Relaxed structures: amorphous SiO2/HfO2 with an oxide layer of 50% Nd and 50% Ra

Each slab has the added oxide between SiO2 below and HfO2 above. Learned potentials melted, quenched and relaxed it. DFT then relaxed only its middle, for up to 12 steps.

A slab (Hf24Nd4O106Ra4Si24), relaxed in r2SCAN:
162
Lattice="10.5 0 0 0 10.5 0 0 0 30" pbc="T T F"
O 7.487 4.775 5.314
O 4.785 4.361 5.424
O 6.222 2.207 5.587
O 9.976 4.324 5.748
O 2.153 3.563 5.784
O 9.567 6.902 5.779
Si 6.265 3.812 5.873
O 1.538 8.068 6
O 0.274 1.742 6.073
Si 8.825 5.439 6.077
O 6.051 10.086 6.146
O 8.296 1.01 6.24
O 9.984 9.557 6.168
Si 0.625 3.317 6.318
Si 3.409 4.463 6.306
O 2.889 5.972 6.328
O 4.306 8.141 6.404
Si 10.488 8.053 6.518
Si 6.728 1.001 6.57
Si 9.77 0.587 6.661
Si 2.859 7.511 6.768
Si 5.507 8.925 7.15
O 6.395 3.799 7.493
O 8.242 5.737 7.564
O 6.797 7.999 7.588
O 3.838 4.085 7.84
O 0.604 3.731 7.872
O 6.477 1.127 8.198
O 0.049 7.833 8.169
O 9.853 0.628 8.268
Si 7.15 6.618 8.381
O 2.609 7.785 8.352
Si 5.287 4.387 8.502
O 4.895 9.647 8.468
O 5.663 5.964 8.569
Si 1.271 8.188 9.177
Si 5.901 0.1 9.303
Si 0.634 3.401 9.445
Si 0.227 0.604 9.627
O 1.24 1.888 9.638
O 1.091 9.723 9.712
O 7.71 7.12 9.838
O 5.386 3.678 9.971
O 1.561 4.575 10.017
O 7.067 9.714 9.987
O 9.656 3.369 10.157
O 5.121 1.014 10.358
O 1.338 7.275 10.488
O 9.67 0.846 10.841
Si 7.359 8.364 10.84
O 7.343 2.256 11.05
Si 5.714 2.409 10.958
Si 1.841 5.804 11.015
Si 8.969 2.301 11.215
O 3.316 5.817 11.586
O 6.035 8 11.713
O 8.547 8.707 11.909
O 0.753 5.676 12.244
O 4.975 2.496 12.399
O 9.281 2.644 12.749
O 4.625 9.869 13.017
Si 5.535 8.521 13.185
O 2.078 3.535 13.302
Nd 4.445 4.848 13.356
Ra 1.869 8.426 13.5
O 1.973 0.672 13.637
O 6.72 4.691 13.59
Si 1.362 4.956 13.558
Si 8.497 8.534 13.556
Hf 3.819 1.079 13.773
O 8.833 6.991 13.838
O 4.787 7.355 13.988
O 6.936 8.947 13.993
Hf 8.453 5.07 14.286
O 2.402 5.929 14.325
Nd 0.383 2.215 14.357
O 9.459 9.489 14.439
O 0.133 4.745 14.581
Ra 7.037 1.49 14.73
O 4.388 2.777 14.876
O 8.767 3.268 15.323
O 4.123 0.193 15.566
O 7.937 5.666 16.138
Si 3.801 3.237 16.338
O 3.958 4.852 16.347
O 2.16 2.913 16.372
O 0.027 1.005 16.466
O 1.237 7.882 16.487
Nd 1.63 5.611 16.563
Ra 5.569 6.986 16.6
Nd 10.035 9.244 16.815
O 6.558 0.182 17.105
Hf 8.574 4.051 17.158
O 0.09 4.051 17.317
O 7.114 2.762 17.358
Hf 4.593 0.313 17.49
O 4.416 2.351 17.532
Hf 0.819 2.215 17.77
O 2.317 0.6 18.44
O 4.579 8.954 18.543
O 8.967 10.493 18.649
Hf 7.435 1.338 18.662
O 9.266 2.637 18.848
O 2.236 5.402 18.819
O 8.465 5.354 18.926
O 5.832 5.182 19.024
O 10.138 8.172 19.15
O 5.604 0.736 19.398
Si 7.094 6.028 19.609
O 6.881 7.616 19.695
O 1.149 2.583 19.817
Ra 2.182 7.894 19.773
Hf 5.613 9.429 20.248
Hf 2.347 1.009 20.335
O 7.2 2.764 20.306
Hf 9.335 9.465 20.291
O 3.662 2.632 20.396
Hf 5.389 3.696 20.42
Hf 9.022 3.916 20.374
Hf 2.165 4.267 20.364
O 0.281 4.926 20.922
O 3.792 10.168 20.948
O 7.436 10.153 20.883
O 0.537 10.432 20.869
O 3.942 5.125 20.991
O 7.36 5.208 21.015
O 2.128 3.784 22.566
O 5.63 3.781 22.564
O 9.125 3.783 22.563
O 2.132 9.034 22.57
O 5.626 9.032 22.563
O 9.127 9.032 22.566
O 2.128 1.062 22.762
O 5.626 1.06 22.762
O 9.127 1.059 22.76
O 2.128 6.312 22.76
O 5.628 6.31 22.758
O 9.128 6.311 22.76
Hf 0.377 5.199 23.048
Hf 3.878 5.198 23.046
Hf 7.377 5.198 23.047
Hf 7.375 10.448 23.048
Hf 0.377 10.449 23.051
Hf 3.877 10.447 23.052
Hf 9.126 2.535 24.148
Hf 5.628 7.784 24.148
Hf 2.127 2.535 24.15
Hf 5.627 2.535 24.151
Hf 2.129 7.783 24.152
Hf 9.128 7.784 24.151
O 0.374 3.831 24.521
O 3.878 3.83 24.522
O 7.377 3.832 24.524
O 0.377 9.08 24.526
O 3.881 9.079 24.528
O 7.375 9.081 24.523
O 0.377 1.39 24.575
O 3.875 1.388 24.577
O 7.377 1.389 24.573
O 0.379 6.638 24.575
O 3.879 6.637 24.573
O 7.378 6.639 24.572

A slab (Hf24Nd4O106Ra4Si24), relaxed in r2SCAN:
162
Lattice="10.5 0 0 0 10.5 0 0 0 30" pbc="T T F"
O 8.751 1.072 5.309
O 0.899 1.515 5.426
O 9.747 3.645 5.516
O 7.981 8.925 5.586
O 6.188 0.344 5.787
O 3.649 1.097 5.841
O 9.071 6.394 5.793
Si 9.928 2.061 5.896
Si 7.746 10.481 6.026
O 7.373 4.471 6.165
Si 8.949 4.845 6.298
Si 2.13 1.106 6.424
Si 8.864 7.868 6.468
O 10.311 8.581 6.547
Si 5.07 1.144 6.639
O 5.533 2.681 6.805
O 1.906 10.106 7.001
Si 6.373 3.944 7.316
O 9.815 1.931 7.526
O 8.029 0.079 7.632
O 2.064 2.247 7.558
O 5.334 5.141 7.657
Si 0.784 9.171 7.684
O 9.45 4.824 7.855
O 8.181 7.773 7.953
O 4.922 0.519 8.139
O 1.421 7.861 8.37
Si 9.256 0.728 8.464
O 7.304 3.575 8.609
O 10.433 10.126 8.696
O 3.167 4.187 8.806
Si 4.35 5.271 8.925
Si 2.384 2.801 9.021
O 3.718 6.763 9.005
Si 8.485 4.571 9.16
Si 7.865 7.513 9.487
Si 2.277 7.292 9.644
Si 4.484 0.66 9.667
O 7.79 5.925 9.682
O 3.196 1.62 9.794
O 8.785 1.219 9.91
O 1.026 2.942 9.859
O 6.54 8.284 9.97
O 5.278 5.127 10.237
O 9.091 8.095 10.347
O 4.347 9.655 10.257
O 9.302 4.045 10.45
O 1.646 5.967 10.384
O 5.64 1.385 10.536
O 2.238 8.346 10.901
Si 0.128 3.396 11.098
Si 5.431 8.731 11.063
Si 8.921 1.102 11.5
Si 5.007 5.689 11.744
O 4.85 7.367 11.719
Si 2.051 5.459 11.896
Si 9.189 8.484 11.901
Si 6.043 0.99 12.04
O 10.081 2.135 12.023
O 3.566 4.947 12.026
O 9.169 10.124 12.041
O 1.012 4.239 12.146
O 7.567 1.561 12.242
O 6.048 9.835 12.154
O 0.114 8.075 12.421
Si 1.712 8.207 12.474
O 6.073 5.275 12.819
O 8.052 7.93 12.879
O 2.048 6.67 12.969
O 5.203 1.69 13.194
O 2.141 9.301 13.535
O 9.889 5.403 14.018
Nd 7.617 6.002 14.294
Nd 8.056 9.64 14.617
Hf 6 2.442 14.841
Nd 9.569 2.409 14.828
O 10.155 0.123 14.904
O 7.547 3.762 14.857
O 7.602 1.279 15.153
Si 0.255 6.032 15.195
O 0.54 7.635 15.399
Hf 1.432 9.683 15.47
O 1.587 5.231 15.732
O 2.196 1.056 15.884
O 4.635 3.66 15.872
O 8.411 7.785 15.922
O 6.15 9.203 15.96
O 5.08 1.198 16.205
O 6.058 6.292 16.185
O 3.227 8.748 16.258
Nd 3.781 5.876 16.442
O 9.802 5.722 16.557
Hf 3.421 2.214 16.829
O 10.126 3.003 16.972
Hf 4.617 9.858 17.029
Hf 6.864 7.792 17.322
Hf 10.001 7.785 17.383
O 0.63 9.384 17.36
Ra 7.419 4.044 17.535
O 2.587 3.813 17.697
Hf 0.679 4.518 17.658
O 8.521 8.687 18.3
O 3.678 0.966 18.478
O 5.499 8.838 18.488
O 3.487 6.297 18.64
O 7.472 1.741 18.808
O 0.102 6.357 18.809
O 7.088 6.378 18.805
Ra 10.304 1.065 19.103
O 0.584 3.9 19.595
O 5.885 4.006 20.07
O 3.035 9.07 20.112
Hf 3.406 7.206 20.317
Ra 3.256 3.821 20.446
O 8.474 4.176 20.429
Hf 3.546 0.391 20.49
Hf 7.142 2.398 20.534
Ra 7.341 9.246 20.54
Hf 10.293 5.44 20.607
Hf 6.955 5.603 20.592
O 2.004 1.399 21.001
O 5.3 1.313 21.07
O 1.733 6.351 21.096
O 5.236 6.744 21.116
O 8.643 1.284 21.206
O 8.717 6.675 21.154
O 0 5.239 22.796
O 3.492 5.232 22.793
O 6.993 5.233 22.791
O 3.494 10.484 22.788
O 6.998 10.482 22.789
O 10.493 10.489 22.79
O 3.495 2.51 22.985
O 6.997 2.509 22.984
O 10.495 2.517 22.982
O 3.495 7.758 22.987
O 6.997 7.759 22.985
O 10.497 7.765 22.984
Hf 1.743 1.398 23.271
Hf 5.245 1.396 23.272
Hf 8.747 1.397 23.274
Hf 1.745 6.646 23.279
Hf 5.245 6.645 23.276
Hf 8.747 6.648 23.275
Hf 3.495 3.981 24.376
Hf 6.996 3.981 24.374
Hf 10.496 3.982 24.376
Hf 3.496 9.232 24.373
Hf 6.997 9.232 24.374
Hf 10.497 9.235 24.375
O 1.744 0.027 24.743
O 5.245 0.025 24.745
O 8.744 0.025 24.749
O 5.244 5.274 24.748
O 8.743 5.274 24.746
O 1.744 2.833 24.8
O 5.246 2.833 24.799
O 8.748 2.833 24.802
O 1.746 5.276 24.755
O 1.746 8.086 24.803
O 5.246 8.084 24.799
O 8.747 8.084 24.802

A slab (Hf24Nd4O106Ra4Si24), relaxed in r2SCAN:
162
Lattice="10.5 0 0 0 10.5 0 0 0 31" pbc="T T F"
O 8.5 3.417 5.41
O 6.526 1.433 5.928
Si 7.221 2.867 6.33
O 3.839 0.305 6.498
O 5.876 3.805 6.542
Si 9.366 3.855 6.799
Si 5.399 0.698 6.894
O 0.466 3.497 7.019
O 9.153 5.465 6.952
O 6.089 9.77 7.162
O 1.533 9.385 7.349
Si 2.679 0.043 7.646
O 3.312 3.668 7.643
O 8.234 2.994 7.682
O 7.688 7.738 7.74
O 1.906 1.447 7.878
Si 1.785 3.06 7.944
Si 4.943 3.433 7.853
O 5.182 1.82 8.085
Si 8.811 6.591 8.073
O 10.291 7.312 8.265
Si 6.584 8.789 8.33
Si 1.046 8.331 8.528
O 5.672 4.279 9.033
O 2.461 7.602 8.971
O 5.242 8.067 8.952
O 3.459 9.999 8.992
O 8.081 5.749 9.27
O 1.367 3.552 9.441
O 7.314 9.8 9.379
Si 3.756 8.474 9.523
O 0.505 9.265 9.742
Si 6.669 5.204 9.927
O 5.669 6.238 10.667
Si 7.851 9.593 10.911
O 10.292 2.383 11.023
Si 1.122 3.308 11.003
O 8.921 8.353 11.036
O 7.301 4.364 11.132
O 3.916 8.173 11.104
Si 0.037 8.593 11.177
O 8.695 0.403 11.264
O 3.048 5.77 11.349
O 0.827 7.224 11.518
Si 4.41 6.659 11.601
O 2.533 2.875 11.722
O 0.659 4.672 11.731
Si 9.211 1.716 12.018
O 6.66 9.319 11.982
Si 1.612 5.921 12.121
O 5.314 2.976 12.337
Si 6.826 3.67 12.471
O 0.318 9.559 12.458
O 7.845 2.406 12.554
Si 3.754 2.563 12.765
O 3.606 0.921 12.877
O 4.782 6.572 13.14
O 10.089 1.583 13.348
Si 6.288 9.374 13.568
O 1.846 5.871 13.727
O 4.628 9.169 13.787
O 7.059 4.455 13.878
Si 0.424 9.178 14.036
Si 3.58 10.398 14.12
O 3.663 3.217 14.228
O 6.593 0.268 14.271
O 2.143 9.397 14.307
O 10.298 7.753 14.393
O 6.993 8.206 14.444
Nd 3.408 7.222 14.756
Si 9.964 1.378 14.938
Nd 8.332 6.564 14.916
Nd 6.333 2.348 15.051
O 10.213 10.231 15.074
O 3.956 0.586 15.499
O 8.607 1.919 15.593
O 0.777 2.018 15.59
Nd 1.989 3.896 15.605
O 2.334 6.043 16.719
O 3.947 8.265 16.809
O 5.544 4.149 16.941
Ra 6.168 9.631 16.99
O 6.781 6.588 17.078
O 9.371 6.705 17.058
Ra 1.925 10.464 17.058
O 6.264 1.691 17.218
O 2.842 2.862 17.521
O 0.358 4.088 17.509
Si 5.976 5.381 17.865
Hf 0.626 6.046 17.942
Hf 4.689 2.491 18.13
Ra 8.648 2.543 18.26
Hf 3.298 7.265 18.3
O 1.403 7.958 18.401
O 4.166 0.587 18.714
O 4.79 6.009 18.724
Hf 8.188 6.935 18.71
O 0.473 1.289 18.819
O 7.232 5.01 18.964
Hf 1.396 2.985 19.099
O 7.981 8.837 19.214
O 1.805 5.263 19.442
O 9.852 6.402 19.664
O 4.942 3.44 19.795
O 3.942 8.51 19.882
O 6.374 0.257 20.299
O 10.479 3.606 20.321
Ra 0.178 9.463 20.403
O 2.767 2.021 20.516
Hf 4.159 0.297 20.649
O 7.14 6.933 20.727
O 7.643 2.92 20.81
Hf 7.174 4.896 21.114
Hf 7.044 8.919 21.113
Hf 0.435 5.314 21.166
Hf 3.822 3.418 21.526
O 1.59 7.157 21.456
Hf 3.264 8.012 21.7
O 2.507 9.84 21.733
Hf 7.02 1.441 21.807
O 5.045 1.716 21.944
O 8.421 10.16 21.915
O 2.13 4.489 22.034
O 8.934 5.079 22.019
O 5.259 9.374 22.012
O 5.402 4.718 22.052
O 0.147 3.242 23.67
O 3.645 3.235 23.671
O 7.141 3.238 23.674
O 0.146 8.492 23.671
O 3.646 8.486 23.662
O 7.146 8.49 23.667
O 0.147 0.518 23.857
O 3.647 0.513 23.865
O 7.148 0.517 23.86
O 0.145 5.769 23.868
O 3.646 5.76 23.858
O 7.147 5.765 23.861
Hf 1.896 9.9 24.149
Hf 5.398 9.9 24.149
Hf 8.897 9.901 24.149
Hf 1.893 4.65 24.153
Hf 5.396 4.646 24.152
Hf 8.897 4.652 24.155
Hf 3.647 7.234 25.246
Hf 7.147 7.236 25.25
Hf 0.148 1.985 25.251
Hf 3.647 1.984 25.256
Hf 7.147 1.983 25.255
Hf 0.147 7.239 25.256
O 1.892 3.277 25.627
O 5.392 3.279 25.631
O 8.898 3.277 25.625
O 1.899 8.529 25.622
O 5.396 8.528 25.62
O 8.896 8.531 25.623
O 1.895 0.835 25.678
O 5.399 0.837 25.676
O 8.898 0.835 25.677
O 1.898 6.088 25.679
O 5.396 6.087 25.673
O 8.894 6.089 25.684

A slab (Hf24Nd4O106Ra4Si24), relaxed in r2SCAN:
162
Lattice="10.5 0 0 0 10.5 0 0 0 30" pbc="T T F"
O 8.848 3.365 5.443
O 1.021 2.878 5.464
O 9.662 0.844 5.594
O 3.728 3.622 5.629
O 8.934 8.699 5.591
O 1.872 5.429 5.65
O 8.555 5.945 5.673
O 5.6 1.878 5.932
O 6.349 4.383 5.925
Si 10.038 2.383 5.983
Si 2.183 3.877 6.059
Si 7.954 4.515 6.19
O 3.03 7.819 6.278
Si 8.817 10.15 6.326
Si 5.149 3.364 6.377
Si 9.135 7.288 6.392
O 4.617 9.996 6.446
O 7.244 10.468 6.442
Si 1.817 6.752 6.606
O 0.26 7.228 6.57
Si 5.798 0.552 6.822
Si 4.233 8.568 7.112
O 5.679 7.827 7.308
O 10.024 2.492 7.611
O 2.139 3.711 7.68
O 8.171 4.303 7.805
O 8.223 7.359 7.751
O 9.385 9.998 7.827
O 4.959 3.397 8.005
O 2.187 6.271 8.117
O 5.723 0.973 8.404
Si 6.803 7.678 8.477
Si 9.48 3.697 8.553
O 3.749 8.803 8.627
O 1.15 9.013 8.624
O 0.044 4.913 8.656
Si 1.66 4.864 8.712
Si 10.202 9.527 9.108
Si 5.111 2.28 9.152
O 6.485 6.387 9.381
O 6.965 8.956 9.491
Si 2.498 8.862 9.603
O 3.694 1.999 9.899
O 8.838 3.284 10.016
O 9.438 8.403 10.003
O 10.453 0.234 10.17
O 6.135 2.894 10.223
O 2.112 4.567 10.224
O 2.551 7.579 10.604
O 2.855 10.084 10.574
Si 8.031 8.795 10.741
Si 7.503 3.4 10.963
Si 6.498 6.376 10.995
Si 3.172 1.071 11.148
O 7.092 4.942 11.445
O 4.977 6.647 11.428
O 7.459 7.55 11.604
O 8.366 10.136 11.607
Si 9.956 0.183 11.713
Si 1.647 4.799 11.772
Si 3.487 7.117 11.859
O 1.791 1.276 11.964
O 0.19 5.407 11.955
O 4.31 1.081 12.293
O 9.964 1.667 12.363
O 7.415 2.635 12.351
O 2.826 5.727 12.437
O 1.909 3.505 12.69
O 0.137 9.678 12.794
Nd 5.12 3.209 13.092
Si 0.85 2.309 13.198
O 3.44 8.01 13.166
Nd 2.781 10.198 13.794
Hf 10.019 5.675 13.864
O 9.597 7.586 13.908
O 10.286 3.427 14.055
Nd 8.445 1.654 14.251
O 4.89 5.176 14.291
Si 10.298 8.973 14.304
O 1.196 1.322 14.428
Hf 3.222 6.152 14.831
O 6.502 2.837 14.861
O 1.152 5.714 14.899
O 3.891 2.375 14.974
O 1.245 8.915 14.998
O 6.95 0.181 15.282
O 8.645 5.135 15.295
O 9.316 9.888 15.252
O 4.07 7.585 15.748
O 4.074 10.406 15.698
Hf 5.522 1.345 15.99
Nd 6.368 4.821 16.171
O 9.021 2.357 16.322
Hf 10.056 3.916 16.281
O 3.489 5.071 16.58
Hf 3.261 3.119 16.675
O 1.312 3.202 16.805
Ra 0.793 0.367 16.92
Hf 4.734 8.958 16.925
Hf 7.856 9.778 16.981
O 5.308 2.986 17.238
O 6.557 8.187 17.16
O 5.982 0.168 17.649
O 9.146 8.582 18.01
O 3.11 1.592 18.149
O 9.781 4.75 18.142
O 8.703 0.696 18.258
O 3.606 8.548 18.454
O 6.885 4.986 18.648
Ra 1.81 4.887 19.42
O 0.661 2.276 19.538
Hf 8.53 4.837 19.586
O 0.876 7.354 19.551
Ra 5.869 1.999 19.721
Hf 9.743 8.428 19.835
O 0.722 10.074 19.802
Hf 9.555 1.207 19.947
Ra 5.94 7.355 19.921
Hf 2.363 1.361 19.964
Hf 2.453 8.429 20.042
O 8.501 2.966 20.429
O 8.635 6.69 20.433
O 3.334 2.946 20.569
O 3.384 6.775 20.576
O 8.6 9.999 20.605
O 3.358 10.189 20.6
O 10.048 1.349 22.183
O 4.801 1.352 22.203
O 10.048 4.844 22.187
O 4.798 4.851 22.202
O 4.801 8.346 22.201
O 10.048 8.35 22.185
O 2.272 1.348 22.39
O 7.519 1.345 22.387
O 2.274 4.845 22.393
O 7.519 4.847 22.38
O 2.275 8.35 22.392
O 7.52 8.345 22.377
Hf 3.39 3.096 22.688
Hf 8.637 3.097 22.665
Hf 3.391 6.598 22.686
Hf 8.639 6.596 22.665
Hf 3.389 10.099 22.685
Hf 8.637 10.096 22.664
Hf 0.796 1.346 23.773
Hf 6.055 1.344 23.784
Hf 0.8 4.843 23.775
Hf 6.056 4.846 23.782
Hf 0.8 8.347 23.773
Hf 6.057 8.343 23.78
O 10.006 3.095 24.14
O 10.007 6.597 24.139
O 10.004 10.102 24.139
O 1.948 3.094 24.209
O 4.761 3.1 24.162
O 7.204 3.097 24.198
O 1.946 6.596 24.202
O 4.76 6.597 24.161
O 7.205 6.596 24.196
O 1.945 10.097 24.206
O 4.76 10.099 24.157
O 7.203 10.09 24.198

A slab (Hf24Nd4O106Ra4Si24), relaxed in r2SCAN:
162
Lattice="10.5 0 0 0 10.5 0 0 0 30" pbc="T T F"
O 0.058 4.29 5.271
O 0.013 8.662 5.263
O 8.322 10.027 5.342
O 9.067 2.102 5.38
O 1.52 6.485 5.514
O 8.272 7.332 5.537
O 2.605 4.09 5.636
O 2.578 8.879 5.603
O 6.614 1.457 5.661
O 8.034 4.657 5.733
Si 9.26 3.594 5.94
Si 9.034 8.709 5.913
Si 8.101 0.973 6.016
Si 1.323 4.971 6.011
Si 1.286 8.006 5.992
O 4.821 10.1 6.026
O 4.25 2.17 6.12
O 4.728 7.453 6.157
Si 5.319 1.043 6.516
Si 3.852 3.66 6.549
O 4.949 4.838 6.459
Si 8.076 6.075 6.54
Si 3.943 8.838 6.453
Si 5.199 6.271 7.163
O 6.773 6.34 7.424
O 9.126 8.83 7.537
O 8.233 0.871 7.639
O 9.481 3.463 7.557
O 1.112 4.947 7.639
O 9.29 6.03 7.622
O 1.049 8.034 7.604
O 3.565 8.89 8.032
O 5.707 0.946 8.107
O 3.523 3.583 8.109
Si 10.117 4.784 8.261
Si 10.39 8.672 8.54
O 4.507 6.543 8.611
O 0.307 10.23 8.567
Si 7.152 0.854 8.858
O 1.491 1.993 8.886
Si 3.998 7.946 9.277
Si 2.704 3.013 9.398
Si 1.224 0.552 9.519
O 7.491 2.163 9.777
O 10.026 4.722 9.82
O 7.161 10.103 9.896
O 10.238 8.036 9.997
O 2.582 10.332 9.981
O 5.269 8.422 10.11
O 3.696 2.046 10.277
O 2.778 7.688 10.283
O 2.357 4.164 10.443
Nd 9.438 2.899 10.838
Ra 5.689 4.266 10.763
O 0.315 0.817 10.869
Si 6.091 9.506 11.009
Si 3.48 0.644 11.097
O 4.955 0.159 11.383
Si 10.379 7.769 11.591
Si 2.808 7.189 11.841
O 3.496 5.731 11.861
O 1.188 6.941 12.113
O 9.185 6.869 12.121
O 8.329 4.214 12.206
Si 2.558 4.306 12.198
Si 0.797 0.193 12.322
O 1.097 3.248 12.286
O 0.15 9.215 12.347
O 2.424 0.464 12.375
O 6.626 6.113 12.376
O 6.654 8.951 12.36
O 3.842 3.344 12.606
Si 8.119 5.731 12.792
O 3.51 8.149 12.891
O 0.079 1.159 13.405
Si 0.832 2.623 13.773
O 2.161 4.868 13.772
Nd 5.506 7.502 13.822
O 8.502 5.847 14.345
Nd 0.262 6.067 14.536
O 2.148 2.286 14.667
O 10.279 3.437 14.69
Hf 3.978 3.499 14.657
O 5.126 2.002 14.906
O 5.354 4.96 14.851
Ra 7.706 1.921 15.347
O 6.045 9.057 15.431
O 0.922 8.132 15.734
Ra 3.792 10.482 15.91
O 4.061 6.837 16.302
O 8.724 9.862 16.303
Nd 1.07 3.071 16.667
Hf 5.758 5.438 16.75
O 0.96 5.538 16.657
O 0.814 0.831 16.826
O 3.382 3.637 16.777
O 7.02 6.864 16.975
Hf 2.278 7.081 17.015
Hf 7.158 8.883 17.001
Hf 0.071 9.522 17.027
O 6.822 3.717 17.265
O 6.069 10.421 17.83
O 2.071 9.023 17.911
O 9.736 7.998 18.224
O 9.127 2.749 18.62
O 4.97 5.218 18.604
Hf 3.539 3.695 18.824
O 2.547 6.432 18.853
O 1.483 3.143 18.961
Hf 7.04 2.915 19.088
O 9.928 10.488 19.107
O 4.972 2.481 19.16
Ra 10.052 5.526 19.168
O 4.504 8.544 19.193
O 7.396 8.731 19.473
Hf 0.002 1.814 19.778
Hf 2.509 9.267 19.843
Hf 5.883 9.956 19.753
Hf 4.234 6.533 19.956
Hf 9.419 8.834 20.027
O 1.785 0.636 20.215
O 6.96 1.126 20.244
O 7.406 4.47 20.286
O 0.849 8.294 20.48
O 3.309 4.752 20.608
O 3.291 7.813 21.099
O 9.11 2.055 21.356
O 3.962 10.387 21.452
O 0.961 2.687 21.573
O 0.652 5.877 21.715
O 8.896 7.025 21.803
O 5.479 6.239 21.919
O 9.068 9.855 21.858
O 6.384 9.613 22
Hf 2.273 1.062 22.2
Hf 1.987 4.408 22.165
Hf 6.971 4.72 22.185
Hf 7.413 0.959 22.267
O 6.276 2.798 22.34
Hf 1.879 7.669 22.422
O 1.421 9.638 22.536
O 3.3 2.958 22.692
Hf 7.551 8.142 22.947
Hf 9.97 2.643 23.11
O 8.604 4.139 23.232
O 2.915 5.864 23.171
Hf 9.759 5.951 23.327
Hf 4.759 9.778 23.403
O 7.481 6.215 23.634
O 3.462 8.192 23.629
Hf 10.143 9.922 23.569
O 0.791 1.194 23.721
Hf 4.769 6.452 23.734
O 8.793 1.1 23.776
Hf 4.886 2.549 23.773
O 0.567 4.332 23.753
O 0.342 7.611 23.813
O 3.564 0.841 23.933
O 6.077 0.859 23.893
O 5.216 4.499 24.248
O 5.848 8.165 24.167
O 8.61 8.9 24.34

A slab (Hf24Nd4O106Ra4Si24), relaxed in r2SCAN:
162
Lattice="10.5 0 0 0 10.5 0 0 0 30" pbc="T T F"
O 4.976 3.59 5.394
O 7.311 4.863 5.446
O 5.118 6.359 5.455
O 6.064 8.851 5.507
O 5.819 0.955 5.596
O 8.28 0.032 5.727
O 8.697 2.614 5.701
O 0.345 1.408 5.773
O 3.318 1.573 5.873
Si 5.746 4.946 5.911
Si 4.845 2.131 6.146
O 3.46 8.271 6.11
Si 6.719 10.214 6.131
O 9.864 5.05 6.204
Si 5.002 7.804 6.184
Si 9.296 1.217 6.277
Si 8.514 4.124 6.258
Si 1.825 1.175 6.451
O 1.703 10.051 6.456
O 1.164 7.209 6.662
Si 2.095 8.552 6.936
Si 0.31 5.913 7.236
O 5.679 4.941 7.544
O 1.847 2.175 7.739
O 5.481 2.404 7.657
O 7.958 3.794 7.755
O 5.318 7.782 7.784
O 6.62 9.999 7.769
O 9.252 0.925 7.906
O 1.253 4.799 7.968
Si 6.4 3.652 8.227
O 9.771 6.56 8.261
O 2.117 8.838 8.535
Si 1.799 3.466 8.717
Si 5.643 9.071 8.718
O 8.858 8.914 8.935
O 4.357 10.012 9.036
Si 8.915 0.03 9.232
O 3.273 4.064 9.201
Si 9.284 7.469 9.435
Si 2.875 9.73 9.672
O 6.622 3.58 9.908
O 2.268 0.672 10.039
O 0.911 2.903 9.961
O 7.566 0.311 10.084
O 10.199 0.399 10.141
O 6.16 8.418 10.069
O 5.141 5.986 10.229
O 2.423 6.34 10.212
O 8.038 6.69 10.155
Si 3.637 5.244 10.292
O 0.037 7.686 10.456
Si 0.903 1.38 10.576
Si 6.438 6.936 10.661
Si 1.606 7.482 11.039
O 2.603 8.79 10.978
Si 7.047 3.411 11.539
Si 7.157 0.273 11.696
O 3.482 4.49 11.706
O 7.132 1.874 11.991
O 8.479 4.083 12.092
O 0.812 1.46 12.162
O 6.734 7.076 12.219
O 5.834 10.081 12.275
O 5.93 4.105 12.483
O 1.168 7.177 12.525
O 8.416 10.024 12.454
Nd 9.115 7.594 12.683
Si 4.493 4.626 13
O 4.428 6.214 13.349
Si 9.217 4.277 13.585
Si 0.461 1.895 13.675
O 0.231 3.542 13.66
Nd 5.314 8.31 13.678
O 9.629 5.818 13.876
O 3.707 3.956 14.22
Nd 2.133 5.935 14.195
O 9.552 1.382 14.292
O 7.566 8.286 14.469
Hf 8.585 10.061 14.518
O 1.64 1.321 14.607
O 10.312 9.143 14.636
O 3.005 8.065 14.71
O 8.287 3.876 14.825
Hf 1.412 10.043 15.726
O 7.601 0.385 15.997
Ra 7.671 6.103 16.29
O 3.26 10.038 16.339
O 2.416 5.965 16.422
Nd 8.549 2.324 16.488
Ra 2.903 3.011 16.515
Hf 3.254 7.778 16.663
O 5.295 7.454 16.789
O 0.535 0.786 17.023
O 1.203 8.407 17.142
O 6.746 3.343 17.464
Ra 5.651 0.043 17.754
O 9.733 6.007 18.548
O 4.447 2.261 18.611
O 4.378 5.397 18.601
O 3.848 8.558 18.57
O 9.359 2.24 18.666
Hf 0.13 7.803 18.725
O 9.636 9.507 18.806
Hf 0.411 0.959 18.999
O 6.931 5.812 19.028
Hf 5.377 7.164 18.957
Hf 5.658 3.938 19.058
O 1.703 2.539 19.236
O 6.882 8.508 19.251
O 2.003 0.124 19.917
O 7.242 0.632 19.998
O 1.563 7.757 20.029
Ra 2.043 5.124 20.114
Hf 3.362 1.875 20.249
Hf 8.573 5.535 20.216
Hf 8.262 9.416 20.307
Hf 8.362 2.213 20.394
O 7.168 3.796 20.423
Hf 3.121 9.02 20.372
O 9.312 7.444 20.695
O 4.399 0.221 20.779
O 9.746 0.564 20.812
O 4.345 3.631 20.776
O 9.738 3.974 20.811
O 4.509 7.46 20.795
O 3.201 5.624 22.446
O 8.448 5.629 22.446
O 3.198 9.14 22.443
O 8.447 9.139 22.442
O 3.198 2.131 22.451
O 8.449 2.127 22.451
O 0.474 2.129 22.65
O 5.724 2.126 22.64
O 0.471 5.626 22.643
O 5.722 5.622 22.647
O 0.471 9.131 22.64
O 5.721 9.126 22.643
Hf 4.605 0.377 22.932
Hf 9.855 0.379 22.935
Hf 4.606 3.873 22.937
Hf 9.857 3.876 22.938
Hf 4.611 7.375 22.933
Hf 9.858 7.379 22.93
Hf 1.942 2.128 24.037
Hf 7.189 2.124 24.033
Hf 1.943 5.626 24.029
Hf 7.194 5.623 24.032
Hf 1.942 9.131 24.027
Hf 7.194 9.128 24.029
O 3.231 0.379 24.405
O 8.48 0.376 24.407
O 3.233 3.878 24.41
O 8.481 3.878 24.406
O 3.235 7.38 24.399
O 8.485 7.38 24.399
O 0.789 0.376 24.461
O 6.038 0.377 24.458
O 0.793 3.88 24.464
O 6.041 3.872 24.462
O 0.796 7.379 24.452
O 6.046 7.374 24.458
